Relaxed structures from a DFT study of one Li atom on free-standing pristine monolayer 1H-MoS2, at 2% biaxial tension

They can include metastable forms and reference structures, such as a clean host or a free molecule. Learned potentials proposed many of the starting structures, and made any amorphous part.

A slab (LiMo27S54, net moment 1 μB), relaxed in r2SCAN+rVV10:
82
Lattice="14.5613 8.407 0 -14.5613 8.407 0 0 0 17" pbc="T T F"
S -1.625 0.939 6.232
S 1.623 0.94 6.232
S -6.476 3.74 6.209
S -3.245 3.737 6.215
S -0.002 3.735 6.215
S 3.244 3.737 6.215
S 6.475 3.741 6.209
S -11.326 6.539 6.216
S -8.093 6.542 6.207
S -4.858 6.538 6.205
S -1.62 6.535 6.207
S 1.617 6.536 6.208
S 4.855 6.539 6.206
S 8.091 6.543 6.208
S 11.323 6.539 6.215
S -9.704 9.346 6.213
S -6.47 9.344 6.206
S -3.237 9.339 6.205
S -0.002 9.335 6.207
S 3.235 9.338 6.206
S 6.468 9.344 6.206
S 9.702 9.346 6.214
S -4.851 12.143 6.209
S -1.614 12.137 6.213
S 1.612 12.137 6.213
S 4.848 12.143 6.208
S -0.001 14.936 6.233
Mo -8.094 4.673 7.742
Mo -4.862 4.676 7.745
Mo -1.622 4.673 7.746
Mo 1.62 4.672 7.746
Mo 4.861 4.677 7.745
Mo 8.092 4.674 7.742
Mo -9.703 7.476 7.746
Mo -6.472 7.475 7.74
Mo -3.239 7.471 7.74
Mo -0.001 7.469 7.741
Mo 3.237 7.471 7.74
Mo 6.471 7.476 7.741
Mo 9.701 7.475 7.747
Mo -8.083 10.28 7.745
Mo -4.853 10.274 7.74
Mo -1.62 10.266 7.744
Mo 1.617 10.266 7.744
Mo 4.851 10.274 7.741
Mo 8.081 10.28 7.745
Mo -3.235 13.072 7.746
Mo 3.233 13.071 7.747
Mo -0.002 1.882 7.755
Mo 3.256 1.879 7.757
Mo -12.934 7.468 7.754
Mo 12.931 7.467 7.754
Mo 11.304 10.285 7.757
Mo -0.001 13.053 7.757
S -1.635 0.945 9.288
S 1.634 0.946 9.288
S -6.479 3.742 9.278
S -0.002 3.749 9.283
S 6.477 3.742 9.278
S -3.25 3.752 9.281
S 3.248 3.751 9.281
S -11.314 6.533 9.281
S -8.088 6.541 9.277
S -4.858 6.543 9.276
S -1.621 6.541 9.276
S 1.619 6.541 9.276
S 4.856 6.543 9.277
S 8.086 6.541 9.277
S 11.312 6.533 9.281
S -9.689 9.343 9.282
S -6.466 9.343 9.276
S -3.24 9.336 9.276
S -0.002 9.331 9.277
S 3.238 9.335 9.276
S 6.464 9.343 9.277
S 9.687 9.343 9.282
S -4.854 12.139 9.276
S -1.625 12.125 9.282
S 1.623 12.125 9.283
S 4.853 12.139 9.276
S -0.002 14.924 9.287
Li -14.558 8.404 10.795

A slab (LiMo27S54, net moment 1 μB), relaxed in r2SCAN+rVV10:
82
Lattice="14.5613 8.407 0 -14.5613 8.407 0 0 0 17" pbc="T T F"
S 1.624 0.939 6.237
S -6.476 3.739 6.23
S -3.243 3.735 6.234
S 0.005 3.735 6.233
S 3.241 3.739 6.231
S 6.474 3.74 6.23
S -11.324 6.544 6.235
S -8.091 6.54 6.226
S -4.856 6.537 6.226
S -1.618 6.534 6.228
S 1.617 6.538 6.226
S 4.853 6.539 6.226
S 8.087 6.545 6.233
S -9.704 9.343 6.23
S -6.471 9.341 6.226
S -3.237 9.336 6.229
S -0.002 9.336 6.229
S 3.234 9.341 6.225
S 6.467 9.345 6.23
S 9.699 9.344 6.236
S -4.851 12.139 6.234
S -1.618 12.136 6.236
S 1.613 12.14 6.233
S 4.848 12.145 6.228
S -1.618 0.939 6.253
S 11.319 6.537 6.253
S 0.004 14.942 6.253
Mo 0.018 1.877 7.776
Mo 3.245 1.873 7.77
Mo -8.094 4.674 7.762
Mo -4.86 4.675 7.764
Mo -1.618 4.668 7.766
Mo 1.622 4.675 7.764
Mo 4.857 4.674 7.763
Mo 8.09 4.673 7.766
Mo -12.929 7.486 7.775
Mo -9.701 7.475 7.764
Mo -6.472 7.473 7.76
Mo -3.238 7.468 7.762
Mo 0 7.469 7.762
Mo 3.235 7.473 7.76
Mo 6.465 7.476 7.764
Mo 9.689 7.485 7.775
Mo 12.943 7.472 7.774
Mo -8.086 10.277 7.763
Mo -4.856 10.269 7.764
Mo -1.62 10.265 7.768
Mo 1.618 10.269 7.763
Mo 4.849 10.276 7.762
Mo 8.081 10.281 7.769
Mo 11.306 10.282 7.775
Mo -3.234 13.058 7.774
Mo -0.003 13.057 7.775
Mo 3.233 13.077 7.765
S 1.633 0.945 9.308
S -1.618 0.962 9.304
S -6.479 3.745 9.299
S -3.246 3.748 9.3
S 0.008 3.748 9.301
S 3.243 3.744 9.299
S 6.471 3.738 9.298
S -11.311 6.541 9.299
S -8.088 6.54 9.297
S -4.857 6.54 9.297
S -1.618 6.537 9.296
S 1.619 6.541 9.296
S 4.85 6.54 9.297
S 8.075 6.542 9.301
S 11.299 6.525 9.304
S -9.698 9.342 9.299
S -6.472 9.339 9.297
S -3.241 9.331 9.299
S 0.002 9.331 9.298
S 3.236 9.338 9.296
S 6.46 9.345 9.299
S 9.69 9.349 9.308
S -4.86 12.13 9.3
S -1.618 12.125 9.308
S 1.622 12.13 9.301
S 4.851 12.143 9.296
S 0.023 14.931 9.305
Li 12.942 7.471 10.775

A slab (LiMo27S54, net moment 1 μB), relaxed in r2SCAN+rVV10:
82
Lattice="14.5613 8.407 0 -14.5613 8.407 0 0 0 17" pbc="T T F"
S -6.457 3.73 6.222
S -3.226 3.729 6.23
S 0.018 3.727 6.242
S 3.263 3.73 6.228
S -8.077 6.53 6.221
S -4.841 6.527 6.222
S -1.604 6.526 6.226
S 1.64 6.527 6.225
S 4.879 6.528 6.222
S 8.114 6.531 6.221
S -12.923 9.328 6.242
S -9.687 9.333 6.225
S -6.453 9.332 6.219
S -3.22 9.328 6.22
S 0.019 9.323 6.221
S 3.257 9.329 6.22
S 6.49 9.333 6.22
S 9.725 9.334 6.226
S 12.96 9.329 6.244
S -8.067 12.137 6.222
S -4.832 12.131 6.22
S -1.597 12.126 6.222
S 1.633 12.126 6.222
S 4.87 12.131 6.22
S -3.214 14.931 6.226
S 0.019 14.924 6.23
S 3.251 14.931 6.226
Mo -3.231 1.867 7.767
Mo 0.019 1.857 7.766
Mo -8.076 4.662 7.755
Mo -4.845 4.665 7.762
Mo -1.615 4.665 7.767
Mo 1.652 4.666 7.765
Mo 4.882 4.665 7.76
Mo -9.691 7.462 7.757
Mo -6.458 7.464 7.755
Mo -3.224 7.463 7.757
Mo 0.019 7.46 7.758
Mo 3.261 7.463 7.756
Mo 6.495 7.464 7.755
Mo 9.727 7.462 7.758
Mo -11.294 10.274 7.765
Mo -8.066 10.268 7.756
Mo -4.835 10.264 7.754
Mo -1.599 10.258 7.755
Mo 1.637 10.258 7.755
Mo 4.872 10.264 7.754
Mo 8.103 10.269 7.757
Mo -6.448 13.069 7.755
Mo -3.215 13.059 7.757
Mo 0.018 13.055 7.762
Mo 3.253 13.06 7.757
Mo -1.597 15.852 7.767
Mo 1.634 15.852 7.767
S -3.235 3.735 9.299
S 0.019 3.75 9.297
S 3.271 3.735 9.297
S -8.075 6.529 9.29
S -4.844 6.533 9.292
S -1.606 6.538 9.292
S 1.644 6.538 9.292
S 4.881 6.533 9.291
S 8.111 6.529 9.29
S -12.903 9.318 9.297
S -9.676 9.33 9.291
S -6.45 9.332 9.289
S -3.221 9.331 9.289
S 0.019 9.325 9.29
S 3.258 9.331 9.289
S 6.487 9.332 9.289
S 9.712 9.33 9.293
S 12.941 9.318 9.299
S -8.062 12.136 9.291
S -4.834 12.128 9.289
S -1.6 12.121 9.292
S 1.637 12.121 9.292
S 4.871 12.128 9.289
S 8.098 12.137 9.292
S -3.224 14.922 9.292
S 0.019 14.914 9.299
S 3.261 14.923 9.292
Li 0.023 1.859 10.781

A slab (LiMo27S54, net moment 1 μB), relaxed in r2SCAN+rVV10:
82
Lattice="14.5613 8.407 0 -14.5613 8.407 0 0 0 17" pbc="T T F"
S -0.001 3.922 6.897
S -11.166 6.446 6.897
S 11.163 6.446 6.896
S -1.612 0.93 7.019
S 1.609 0.93 7.019
S -6.447 3.721 6.964
S -3.23 3.749 6.966
S 3.227 3.749 6.966
S 6.445 3.722 6.964
S -8.033 6.516 6.96
S -4.836 6.54 6.96
S 4.833 6.54 6.96
S 8.031 6.516 6.96
S -1.628 6.6 6.96
S 1.625 6.6 6.96
S -9.702 9.328 6.965
S -6.481 9.324 6.959
S 6.479 9.324 6.96
S 9.699 9.329 6.966
S -3.248 9.357 6.959
S -0.001 9.371 6.964
S 3.245 9.357 6.96
S -4.904 12.105 6.96
S -1.633 12.144 6.965
S 1.631 12.144 6.966
S 4.901 12.105 6.96
S -0.001 14.955 7.019
Li -0.001 0 8.498
Mo -3.258 1.881 8.5
Mo 3.256 1.881 8.5
Mo -0.001 2.212 8.499
Mo -8.054 4.649 8.501
Mo 8.051 4.649 8.501
Mo -4.838 4.676 8.501
Mo -1.621 4.745 8.5
Mo 1.618 4.745 8.5
Mo 4.835 4.676 8.501
Mo -12.646 7.301 8.499
Mo 12.644 7.301 8.499
Mo -9.644 7.437 8.5
Mo 9.641 7.437 8.5
Mo -6.446 7.461 8.501
Mo -3.241 7.502 8.501
Mo -0.001 7.516 8.501
Mo 3.238 7.502 8.501
Mo 6.443 7.462 8.501
Mo -8.095 10.258 8.501
Mo -4.879 10.257 8.501
Mo -1.632 10.288 8.501
Mo 1.63 10.288 8.501
Mo 4.876 10.257 8.501
Mo 8.093 10.258 8.501
Mo -3.301 13.039 8.5
Mo 3.298 13.039 8.501
Mo -0.001 13.053 8.5
S -1.611 0.929 9.98
S 1.608 0.929 9.98
S -6.447 3.721 10.038
S -3.229 3.748 10.035
S 3.227 3.748 10.035
S 6.445 3.722 10.037
S -8.034 6.516 10.041
S -4.836 6.54 10.042
S 4.833 6.54 10.042
S 8.031 6.516 10.041
S -1.628 6.6 10.041
S 1.625 6.599 10.041
S -9.702 9.328 10.035
S -6.481 9.324 10.042
S 6.479 9.324 10.042
S 9.7 9.328 10.035
S -3.248 9.357 10.042
S -0.001 9.371 10.037
S 3.245 9.357 10.042
S -4.903 12.105 10.041
S -1.633 12.144 10.035
S 1.631 12.144 10.035
S 4.901 12.105 10.041
S -0.001 14.956 9.98
S -0.001 3.921 10.104
S -11.166 6.446 10.104
S 11.164 6.446 10.103
